Relaxed structures from a DFT study of atomic Cl adsorbed on Mo(321) precovered with 23.4 B per nm²

They can include metastable forms and reference structures, such as a clean host or a free molecule. Learned potentials proposed many of the starting structures, and made any amorphous part.

A slab (B26ClMo66), relaxed in rev-vdW-DF2 with the first 30 atoms held:
93
Lattice="9.9571 0 0 -1.9914 11.1768 0 0 0 25" pbc="T T F"
Mo 0 0 6
Mo 7.966 1.863 6
Mo 5.974 3.726 6
Mo 3.983 5.588 6
Mo 1.991 7.451 6
Mo 0 9.314 6
Mo 2.987 0.532 6.841
Mo 0.996 2.395 6.841
Mo 8.961 4.258 6.841
Mo 6.97 6.121 6.841
Mo 4.978 7.983 6.841
Mo 2.987 9.846 6.841
Mo 5.974 1.065 7.683
Mo 3.983 2.927 7.683
Mo 1.991 4.79 7.683
Mo 0 6.653 7.683
Mo 7.966 8.516 7.683
Mo 5.974 10.379 7.683
Mo 8.961 1.597 8.525
Mo 6.97 3.46 8.525
Mo 4.978 5.322 8.525
Mo 2.987 7.185 8.525
Mo 0.996 9.048 8.525
Mo -0.996 10.911 8.525
Mo 3.983 0.266 9.366
Mo 1.991 2.129 9.366
Mo 0 3.992 9.366
Mo 7.966 5.854 9.366
Mo 5.974 7.717 9.366
Mo 3.983 9.58 9.366
Mo 6.965 0.803 10.231
Mo 4.976 2.648 10.231
Mo 2.991 4.48 10.185
Mo 0.986 6.378 10.173
Mo -0.953 8.253 10.215
Mo 6.985 10.133 10.209
Mo 3.983 6.934 10.933
Mo 5.983 5.015 11.022
Mo 0 1.317 11.065
Mo 7.93 3.184 11.088
Mo 2.039 8.78 11.077
Mo 0.044 10.63 11.092
Mo 7.071 7.474 11.794
Mo 3.01 1.833 11.9
Mo 0.965 3.672 11.945
Mo 8.96 5.554 11.926
Mo 5.039 9.371 11.915
Mo 3.032 11.144 11.97
Mo 2.049 5.995 12.579
Mo 8.003 0.471 12.816
Mo 5.924 2.378 12.846
Mo 3.961 4.298 12.794
Mo 0.161 7.85 12.777
Mo 8.098 9.784 12.777
Mo 5.048 6.806 13.218
Mo 0.873 1.145 13.603
Mo 8.69 2.979 13.625
Mo 6.726 4.933 13.643
Mo 2.966 8.443 13.65
Mo 0.942 10.412 13.665
B 1.057 3.287 14.184
Mo 7.886 7.412 14.301
Mo 3.547 1.971 14.466
Mo -0.2 5.25 14.505
B 3.27 6.321 14.529
Mo 5.783 9.143 14.521
Mo 3.693 11.082 14.583
B 1.552 6.805 14.674
B 7.178 1.571 14.805
B -0.47 8.934 14.818
B 7.361 10.889 14.76
B 5.062 3.667 14.877
B 6.792 3.207 15.136
B 4.711 5.432 15.065
B 1.189 8.512 15.138
B 8.908 1.334 15.191
B 5.583 2.076 15.246
B 0.021 7.329 15.184
B 7.904 9.375 15.226
B -0.908 10.586 15.172
B 7.791 0.087 15.261
B 6.059 6.556 15.329
B 0.031 2.609 15.446
Mo 2.48 4.462 15.395
B 4.48 7.401 15.374
B 1.658 2.295 15.54
B 8.035 4.213 15.495
B 2.172 0.61 15.563
B 7.643 5.763 15.634
B 3.741 0.049 15.672
B 3.891 8.992 15.662
B 2.326 9.64 15.672
Cl 2.562 4.789 17.646

A slab (B26ClMo66), relaxed in rev-vdW-DF2 with the first 30 atoms held:
93
Lattice="9.9571 0 0 -1.9914 11.1768 0 0 0 25" pbc="T T F"
Mo 0 0 6
Mo 7.966 1.863 6
Mo 5.974 3.726 6
Mo 3.983 5.588 6
Mo 1.991 7.451 6
Mo 0 9.314 6
Mo 2.987 0.532 6.841
Mo 0.996 2.395 6.841
Mo 8.961 4.258 6.841
Mo 6.97 6.121 6.841
Mo 4.978 7.983 6.841
Mo 2.987 9.846 6.841
Mo 5.974 1.065 7.683
Mo 3.983 2.927 7.683
Mo 1.991 4.79 7.683
Mo 0 6.653 7.683
Mo 7.966 8.516 7.683
Mo 5.974 10.379 7.683
Mo 8.961 1.597 8.525
Mo 6.97 3.46 8.525
Mo 4.978 5.322 8.525
Mo 2.987 7.185 8.525
Mo 0.996 9.048 8.525
Mo -0.996 10.911 8.525
Mo 3.983 0.266 9.366
Mo 1.991 2.129 9.366
Mo 0 3.992 9.366
Mo 7.966 5.854 9.366
Mo 5.974 7.717 9.366
Mo 3.983 9.58 9.366
Mo 2.972 4.491 10.137
Mo 6.975 0.784 10.24
Mo 4.996 2.617 10.178
Mo 0.999 6.385 10.185
Mo -0.98 8.249 10.223
Mo 6.976 10.12 10.228
Mo 5.982 5.053 10.947
Mo 3.999 6.943 10.984
Mo -0.003 1.317 11.089
Mo 7.969 3.167 11.066
Mo 2.034 8.807 11.077
Mo 0.026 10.617 11.088
Mo 3.012 1.795 11.875
Mo -0.982 5.575 11.899
Mo 7.037 7.488 11.905
Mo 1.004 3.651 11.993
Mo 5.049 9.312 11.957
Mo 3.039 11.146 11.98
Mo 2.064 6.053 12.547
Mo 4.005 4.207 12.574
Mo 5.959 2.383 12.79
Mo 0.167 7.882 12.778
Mo 8.061 9.737 12.824
Mo 8.006 0.478 12.863
Mo 6.776 4.92 13.335
Mo 4.894 6.644 13.438
Mo 0.839 1.145 13.615
Mo 0.916 10.429 13.629
Mo 8.687 3.098 13.747
Mo 2.971 8.473 13.707
B 0.952 3.325 14.296
Mo -0.051 5.339 14.299
Mo 3.601 1.955 14.45
Mo 7.85 7.164 14.546
Mo 5.651 0.027 14.6
Mo 5.78 9.153 14.573
B 1.563 6.867 14.719
B 5.017 3.76 14.764
Mo 2.814 4.567 14.759
B -0.532 8.915 14.784
B 7.323 10.879 14.82
B 7.193 1.698 14.857
B 6.773 3.457 15.067
B 3.168 6.642 15.143
B 1.136 8.586 15.095
B 8.887 1.351 15.223
B 5.619 2.228 15.205
B 0.026 7.351 15.21
B 7.873 9.336 15.24
B -0.936 10.576 15.151
B 7.748 0.13 15.262
B 7.896 4.767 15.273
B 2.132 0.662 15.528
B 1.714 2.377 15.528
B 0.078 2.493 15.497
B 5.913 6.756 15.486
B 4.538 5.796 15.613
B 4.408 7.65 15.577
B 2.275 9.72 15.641
B 3.684 0.083 15.661
B 3.887 9.248 15.68
B 7.099 5.821 16.355
Cl 7.238 5.847 18.106

A slab (B26ClMo66), relaxed in rev-vdW-DF2 with the first 30 atoms held:
93
Lattice="9.9571 0 0 -1.9914 11.1768 0 0 0 25" pbc="T T F"
Mo 0 0 6
Mo 7.966 1.863 6
Mo 5.974 3.726 6
Mo 3.983 5.588 6
Mo 1.991 7.451 6
Mo 0 9.314 6
Mo 2.987 0.532 6.841
Mo 0.996 2.395 6.841
Mo 8.961 4.258 6.841
Mo 6.97 6.121 6.841
Mo 4.978 7.983 6.841
Mo 2.987 9.846 6.841
Mo 5.974 1.065 7.683
Mo 3.983 2.927 7.683
Mo 1.991 4.79 7.683
Mo 0 6.653 7.683
Mo 7.966 8.516 7.683
Mo 5.974 10.379 7.683
Mo 8.961 1.597 8.525
Mo 6.97 3.46 8.525
Mo 4.978 5.322 8.525
Mo 2.987 7.185 8.525
Mo 0.996 9.048 8.525
Mo -0.996 10.911 8.525
Mo 3.983 0.266 9.366
Mo 1.991 2.129 9.366
Mo 0 3.992 9.366
Mo 7.966 5.854 9.366
Mo 5.974 7.717 9.366
Mo 3.983 9.58 9.366
Mo 6.967 0.812 10.23
Mo 4.992 2.648 10.208
Mo 2.976 4.479 10.171
Mo 0.983 6.358 10.19
Mo -0.958 8.247 10.212
Mo 6.976 10.134 10.203
Mo 3.979 6.937 10.93
Mo 6.003 5.025 10.998
Mo -0.009 1.321 11.063
Mo 7.957 3.187 11.124
Mo 2.03 8.785 11.072
Mo 0.029 10.616 11.076
Mo 7.057 7.472 11.8
Mo 2.992 1.814 11.869
Mo 8.962 5.537 11.942
Mo 5.036 9.373 11.901
Mo 3.015 11.162 11.945
Mo 0.975 3.675 12.098
Mo 2.085 6.01 12.581
Mo 4.02 4.271 12.683
Mo 7.978 0.481 12.827
Mo 5.917 2.392 12.848
Mo 0.146 7.813 12.775
Mo 8.068 9.784 12.77
Mo 5.021 6.796 13.224
Mo 0.846 1.112 13.565
Mo 6.732 4.945 13.641
Mo 2.959 8.483 13.629
Mo 0.915 10.398 13.631
Mo 8.616 3.003 13.783
B 0.805 3.221 14.324
Mo 7.879 7.386 14.293
Mo 3.527 1.902 14.405
Mo 5.756 9.109 14.508
Mo 3.636 11.086 14.539
B 1.534 6.933 14.553
Mo -0.235 5.279 14.746
B 3.234 6.462 14.654
B 7.113 1.557 14.839
B -0.501 8.951 14.779
B 7.298 10.857 14.756
B 4.958 3.685 14.883
Mo 2.572 4.327 14.898
B 4.639 5.492 15.139
B 1.168 8.563 15.137
B -0.953 10.577 15.128
B 5.514 2.069 15.234
B 6.699 3.213 15.182
B 0.018 7.381 15.172
B 7.871 9.354 15.213
B 7.706 0.028 15.251
B 8.802 1.256 15.253
B 6.019 6.599 15.348
B 4.457 7.437 15.413
B 2.13 0.6 15.547
B 1.638 2.271 15.538
B -0.003 2.353 15.531
B 7.906 4.254 15.554
B 3.697 0.027 15.675
B 7.521 5.797 15.696
B 3.872 9.033 15.678
B 2.316 9.655 15.709
Cl 1.175 5.073 16.859

A slab (B26ClMo66), relaxed in rev-vdW-DF2 with the first 30 atoms held:
93
Lattice="9.9571 0 0 -1.9914 11.1768 0 0 0 25" pbc="T T F"
Mo 0 0 6
Mo 7.966 1.863 6
Mo 5.974 3.726 6
Mo 3.983 5.588 6
Mo 1.991 7.451 6
Mo 0 9.314 6
Mo 2.987 0.532 6.841
Mo 0.996 2.395 6.841
Mo 8.961 4.258 6.841
Mo 6.97 6.121 6.841
Mo 4.978 7.983 6.841
Mo 2.987 9.846 6.841
Mo 5.974 1.065 7.683
Mo 3.983 2.927 7.683
Mo 1.991 4.79 7.683
Mo 0 6.653 7.683
Mo 7.966 8.516 7.683
Mo 5.974 10.379 7.683
Mo 8.961 1.597 8.525
Mo 6.97 3.46 8.525
Mo 4.978 5.322 8.525
Mo 2.987 7.185 8.525
Mo 0.996 9.048 8.525
Mo -0.996 10.911 8.525
Mo 3.983 0.266 9.366
Mo 1.991 2.129 9.366
Mo 0 3.992 9.366
Mo 7.966 5.854 9.366
Mo 5.974 7.717 9.366
Mo 3.983 9.58 9.366
Mo 6.979 0.787 10.217
Mo 4.996 2.634 10.173
Mo 2.975 4.499 10.152
Mo 0.996 6.382 10.21
Mo -0.974 8.241 10.228
Mo 6.978 10.125 10.21
Mo 5.999 5.042 11.001
Mo 4.002 6.921 11.016
Mo -0.001 1.328 11.062
Mo 7.962 3.197 11.07
Mo 2.033 8.783 11.073
Mo 0.029 10.616 11.075
Mo 2.997 1.804 11.852
Mo -0.994 5.579 11.938
Mo 7.002 7.474 11.862
Mo 5.023 9.309 11.934
Mo 3.025 11.136 11.932
Mo 0.987 3.695 12.023
Mo 4.001 4.207 12.592
Mo 2.067 6.027 12.623
Mo 5.976 2.338 12.744
Mo 8.007 0.462 12.797
Mo 0.168 7.873 12.801
Mo 8.073 9.797 12.769
Mo 6.789 4.931 13.534
Mo 4.916 6.636 13.478
Mo 0.859 1.187 13.592
Mo 0.917 10.439 13.615
Mo 8.687 3.026 13.677
Mo 2.955 8.486 13.698
B 0.933 3.367 14.298
Mo 7.846 7.435 14.342
Mo 3.568 1.93 14.395
B 5.074 3.587 14.537
Mo -0.25 5.352 14.495
Mo 5.777 9.179 14.508
Mo 3.649 11.145 14.516
B 7.328 10.918 14.75
B 7.174 1.601 14.769
B 1.525 6.88 14.75
B -0.504 8.991 14.796
Mo 2.784 4.51 14.85
B 3.192 6.677 15.017
B 5.584 2.091 15.149
B 6.729 3.27 15.075
B 1.144 8.606 15.133
B 7.745 0.099 15.234
B 8.863 1.34 15.213
B -0.008 7.403 15.217
B 7.883 9.422 15.219
B -0.931 10.64 15.151
B 2.131 0.697 15.545
B 1.691 2.403 15.517
B 0.033 2.517 15.494
B 7.97 4.265 15.474
B 6.039 6.679 15.477
B 4.445 7.704 15.622
B 3.682 0.087 15.661
B 7.568 5.796 15.667
B 3.908 9.269 15.688
B 2.293 9.732 15.679
B 4.497 6.053 15.917
Cl 3.993 4.813 17.179

A slab (B26ClMo66), relaxed in rev-vdW-DF2 with the first 30 atoms held:
93
Lattice="9.9571 0 0 -1.9914 11.1768 0 0 0 25" pbc="T T F"
Mo 0 0 6
Mo 7.966 1.863 6
Mo 5.974 3.726 6
Mo 3.983 5.588 6
Mo 1.991 7.451 6
Mo 0 9.314 6
Mo 2.987 0.532 6.841
Mo 0.996 2.395 6.841
Mo 8.961 4.258 6.841
Mo 6.97 6.121 6.841
Mo 4.978 7.983 6.841
Mo 2.987 9.846 6.841
Mo 5.974 1.065 7.683
Mo 3.983 2.927 7.683
Mo 1.991 4.79 7.683
Mo 0 6.653 7.683
Mo 7.966 8.516 7.683
Mo 5.974 10.379 7.683
Mo 8.961 1.597 8.525
Mo 6.97 3.46 8.525
Mo 4.978 5.322 8.525
Mo 2.987 7.185 8.525
Mo 0.996 9.048 8.525
Mo -0.996 10.911 8.525
Mo 3.983 0.266 9.366
Mo 1.991 2.129 9.366
Mo 0 3.992 9.366
Mo 7.966 5.854 9.366
Mo 5.974 7.717 9.366
Mo 3.983 9.58 9.366
Mo 6.969 0.801 10.228
Mo 5.006 2.635 10.185
Mo 2.969 4.492 10.159
Mo 0.987 6.366 10.204
Mo -0.963 8.241 10.221
Mo 6.98 10.131 10.207
Mo 3.978 6.932 10.944
Mo 6.021 5.033 10.998
Mo -0.012 1.323 11.065
Mo 7.968 3.188 11.109
Mo 2.032 8.79 11.083
Mo 0.031 10.612 11.081
Mo 2.998 1.806 11.842
Mo 7.035 7.475 11.824
Mo 5.034 9.358 11.912
Mo 3.016 11.148 11.946
Mo -0.985 5.553 11.963
Mo 1 3.678 12.108
Mo 4.029 4.224 12.59
Mo 2.079 6.02 12.622
Mo 7.971 0.465 12.823
Mo 5.929 2.379 12.819
Mo 0.156 7.863 12.796
Mo 8.063 9.803 12.773
Mo 4.958 6.784 13.268
Mo 0.849 1.14 13.544
Mo 6.698 4.968 13.626
Mo 8.639 2.984 13.733
Mo 2.94 8.48 13.663
Mo 0.907 10.424 13.654
Mo 7.864 7.434 14.317
Mo 3.537 1.919 14.354
B 0.83 3.293 14.397
Mo -0.278 5.329 14.497
Mo 5.75 9.129 14.531
Mo 3.637 11.107 14.543
B 1.531 6.84 14.729
B 7.299 10.888 14.749
B 7.116 1.572 14.825
B 4.972 3.711 14.834
Mo 2.656 4.451 14.771
B -0.5 8.968 14.817
B 3.235 6.539 14.896
B 6.712 3.232 15.123
B 1.156 8.568 15.146
B -0.945 10.63 15.142
B 5.513 2.095 15.204
B 4.673 5.556 15.233
B 0.002 7.376 15.214
B 7.878 9.403 15.228
B 7.71 0.052 15.262
B 8.803 1.28 15.28
B 6.049 6.615 15.368
B 2.134 0.69 15.541
B -0.022 2.398 15.51
B 7.948 4.251 15.49
B 4.492 7.495 15.499
B 3.696 0.079 15.682
B 7.59 5.793 15.657
B 3.878 9.093 15.7
B 2.301 9.69 15.706
B 1.667 2.439 15.755
Cl 2.247 3.561 17.199

A slab (B26Mo66), relaxed in rev-vdW-DF2 with the first 30 atoms held:
92
Lattice="9.9571 0 0 -1.9914 11.1768 0 0 0 25" pbc="T T F"
Mo 0 0 6
Mo 7.966 1.863 6
Mo 5.974 3.726 6
Mo 3.983 5.588 6
Mo 1.991 7.451 6
Mo 0 9.314 6
Mo 2.987 0.532 6.841
Mo 0.996 2.395 6.841
Mo 8.961 4.258 6.841
Mo 6.97 6.121 6.841
Mo 4.978 7.983 6.841
Mo 2.987 9.846 6.841
Mo 5.974 1.065 7.683
Mo 3.983 2.927 7.683
Mo 1.991 4.79 7.683
Mo 0 6.653 7.683
Mo 7.966 8.516 7.683
Mo 5.974 10.379 7.683
Mo 8.961 1.597 8.525
Mo 6.97 3.46 8.525
Mo 4.978 5.322 8.525
Mo 2.987 7.185 8.525
Mo 0.996 9.048 8.525
Mo -0.996 10.911 8.525
Mo 3.983 0.266 9.366
Mo 1.991 2.129 9.366
Mo 0 3.992 9.366
Mo 7.966 5.854 9.366
Mo 5.974 7.717 9.366
Mo 3.983 9.58 9.366
Mo 2.972 4.495 10.139
Mo 6.975 0.766 10.235
Mo 4.992 2.617 10.172
Mo 1.01 6.39 10.197
Mo -0.981 8.252 10.23
Mo 6.972 10.108 10.238
Mo 5.963 5.064 10.902
Mo 7.984 3.15 11.032
Mo 4.012 6.944 11.016
Mo -0.009 1.318 11.097
Mo 2.028 8.806 11.094
Mo 0.015 10.617 11.093
Mo 2.999 1.795 11.877
Mo -0.952 5.584 11.88
Mo 7.042 7.475 11.929
Mo 1.006 3.667 12.005
Mo 5.046 9.291 11.99
Mo 3.022 11.143 11.97
Mo 3.999 4.214 12.565
Mo 2.08 6.065 12.576
Mo 5.948 2.374 12.744
Mo 0.148 7.875 12.805
Mo 8.04 9.746 12.838
Mo 7.992 0.493 12.861
Mo 6.832 4.854 13.211
Mo 4.92 6.621 13.529
Mo 0.82 1.175 13.629
Mo 0.889 10.45 13.641
Mo 8.672 3.09 13.705
Mo 2.942 8.512 13.711
B 0.951 3.358 14.297
Mo -0.112 5.346 14.353
Mo 3.581 2.009 14.464
Mo 5.621 0.071 14.58
Mo 7.771 7.173 14.583
Mo 5.737 9.197 14.623
B 5.041 3.815 14.664
B 1.526 6.891 14.728
Mo 2.8 4.607 14.792
B -0.574 8.927 14.791
B 7.297 10.91 14.832
B 7.183 1.721 14.851
B 3.163 6.684 15.098
B 1.095 8.598 15.084
B -0.963 10.599 15.143
B 8.863 1.389 15.239
B 5.625 2.281 15.165
B 6.75 3.554 15.169
B 7.842 4.826 15.233
B -0.022 7.362 15.226
B 7.842 9.363 15.241
B 7.72 0.164 15.28
B 6.16 5.404 15.336
B 2.11 0.694 15.524
B 1.692 2.406 15.544
B 0.059 2.535 15.495
B 5.855 7.061 15.639
B 2.216 9.76 15.627
B 3.661 0.132 15.657
B 4.347 7.745 15.711
B 3.821 9.313 15.708
B 4.522 5.975 15.786
